Relaxed crystal structures

V3Te4Se2 (C2/m), relaxed in r2SCAN+rVV10:
{"group": "C2/m", "cell": {"a": 14.376, "b": 3.684, "c": 8.616, "beta": 105.41}, "sites": [["V", "2a", 0, 0, 0], ["V", "4i", 0.3606, 0, 0.7036], ["Te", "4i", 0.2913, 0, 0.3713], ["Te", "4i", 0.3598, 0, 0.0028], ["Se", "4i", 0.027, 0, 0.3031]]}

VTeS (C2/m), relaxed in r2SCAN+rVV10:
{"group": "C2/m", "cell": {"a": 13.673, "b": 3.306, "c": 6.395, "beta": 115.67}, "sites": [["V", "4i", 0.2454, 0, 0.1932], ["Te", "4i", 0.123, 0, 0.4496], ["S", "4i", 0.3709, 0, 0.0377]]}

VTeS (C2/m), no spin, relaxed in r2SCAN+rVV10:
{"group": "C2/m", "cell": {"a": 12.971, "b": 3.3, "c": 6.3, "beta": 114.42}, "sites": [["V", "4i", 0.2418, 0, 0.1701], ["Te", "4i", 0.1274, 0, 0.4672], ["S", "4i", 0.3798, 0, 0.0339]]}

V3Te (Pm-3n), relaxed in r2SCAN+rVV10:
{"group": "Pm-3n", "cell": {"a": 4.869}, "sites": [["V", "6c", 0.25, 0, 0.5], ["Te", "2a", 0, 0, 0]]}

VTe (P4/nmm), relaxed in r2SCAN+rVV10:
{"group": "P4/nmm", "origin": 2, "cell": {"a": 3.893, "c": 6.714}, "sites": [["V", "2a", 0.75, 0.25, 0], ["Te", "2c", 0.25, 0.25, 0.2773]]}

VTe (Pmmn), no spin, relaxed in r2SCAN+rVV10:
{"group": "Pmmn", "origin": 2, "cell": {"a": 3.659, "b": 3.766, "c": 6.779}, "sites": [["V", "2a", 0.25, 0.25, 0.0073], ["Te", "2b", 0.25, 0.75, 0.2831]]}

V3Te2 (I4/mmm), relaxed in r2SCAN+rVV10:
{"group": "I4/mmm", "cell": {"a": 3.329, "c": 17.89}, "sites": [["V", "2a", 0, 0, 0], ["V", "4e", 0, 0, 0.4266], ["Te", "4e", 0, 0, 0.1562]]}

V9Te8 (P1), relaxed in r2SCAN+rVV10:
{"group": "P1", "cell": {"a": 7.322, "b": 7.214, "c": 7.854, "alpha": 73.77, "beta": 74.55, "gamma": 85.66}, "sites": [["V", "1a", 0, 0, 0], ["V", "1a", 0.0177, -0.0551, 0.502], ["V", "1a", 0.0852, 0.7073, 0.8324], ["V", "1a", 0.0825, 0.7039, 0.2637], ["V", "1a", 0.1578, 0.4185, 0.0969], ["V", "1a", 0.1455, 0.4701, 0.5972], ["V", "1a", 0.3726, 0.7882, 0.9527], ["V", "1a", 0.358, 0.7817, 0.4642], ["V", "1a", 0.7924, 0.6248, 0.1459], ["Te", "1a", 0.2785, 0.0625, 0.6645], ["Te", "1a", 0.2907, 0.0475, 0.1564], ["Te", "1a", 0.4333, 0.5097, 0.7652], ["Te", "1a", 0.4218, 0.499, 0.2648], ["Te", "1a", 0.7483, 0.9085, 0.835], ["Te", "1a", 0.7422, 0.9051, 0.3328], ["Te", "1a", 0.8908, 0.3549, 0.4332], ["Te", "1a", 0.8765, 0.3743, 0.9316]]}

V3AsTe3 (P63/m), relaxed in r2SCAN+rVV10:
{"group": "P6_3/m", "cell": {"a": 10.213, "c": 3.655}, "sites": [["V", "6h", 0.5066, 0.1497, 0.25], ["As", "2c", "1/3", "2/3", 0.25], ["Te", "6h", 0.3397, 0.3, 0.25]]}

V3AsTe3 (P63/m), no spin, relaxed in r2SCAN+rVV10:
{"group": "P6_3/m", "cell": {"a": 9.933, "c": 3.528}, "sites": [["V", "6h", 0.5067, 0.1363, 0.25], ["As", "2c", "1/3", "2/3", 0.25], ["Te", "6h", 0.3347, 0.2893, 0.25]]}

VTe2 (C2/m), relaxed in r2SCAN+rVV10:
{"group": "C2/m", "cell": {"a": 6.256, "b": 3.823, "c": 6.493, "beta": 90.73}, "sites": [["V", "2a", 0, 0, 0], ["Te", "4i", 0.3335, 0, 0.7443]]}

V5Te8 (C2/m), relaxed in r2SCAN+rVV10:
{"group": "C2/m", "cell": {"a": 12.463, "b": 7.867, "c": 8.974, "beta": 132.85}, "sites": [["V", "2a", 0, 0, 0], ["V", "4h", 0, 0.2853, 0.5], ["V", "4i", 0.2846, 0, 0.0478], ["Te", "4i", 0.0138, 0, 0.3199], ["Te", "4i", 0.4281, 0, 0.6533], ["Te", "8j", 0.2074, 0.2518, 0.1662]]}

V2Te3 (R-3c), relaxed in r2SCAN+rVV10:
{"group": "R-3c", "cell": {"a": 6.897, "c": 18.036}, "sites": [["V", "12c", 0, 0, 0.1657], ["Te", "18e", 0.3327, 0, 0.25]]}

CrV2Te4 (Cm), relaxed in r2SCAN+rVV10:
{"group": "Cm", "cell": {"a": 13.951, "b": 4.009, "c": 6.963, "beta": 118.95}, "sites": [["Cr", "2a", 0, 0, 0], ["V", "2a", 0.2622, 0, 0.2767], ["V", "2a", 0.5162, 0, 0.551], ["Te", "2a", 0.1381, 0, 0.826], ["Te", "2a", 0.3768, 0, 0.7322], ["Te", "2a", 0.6291, 0, 0.3083], ["Te", "2a", 0.8907, 0, 0.2452]]}

V3Te4 (C2/m), relaxed in r2SCAN+rVV10:
{"group": "C2/m", "cell": {"a": 14.131, "b": 3.888, "c": 6.861, "beta": 117.59}, "sites": [["V", "2a", 0, 0, 0], ["V", "4i", 0.2541, 0, 0.2888], ["Te", "4i", 0.1117, 0, 0.4492], ["Te", "4i", 0.3649, 0, 0.03]]}
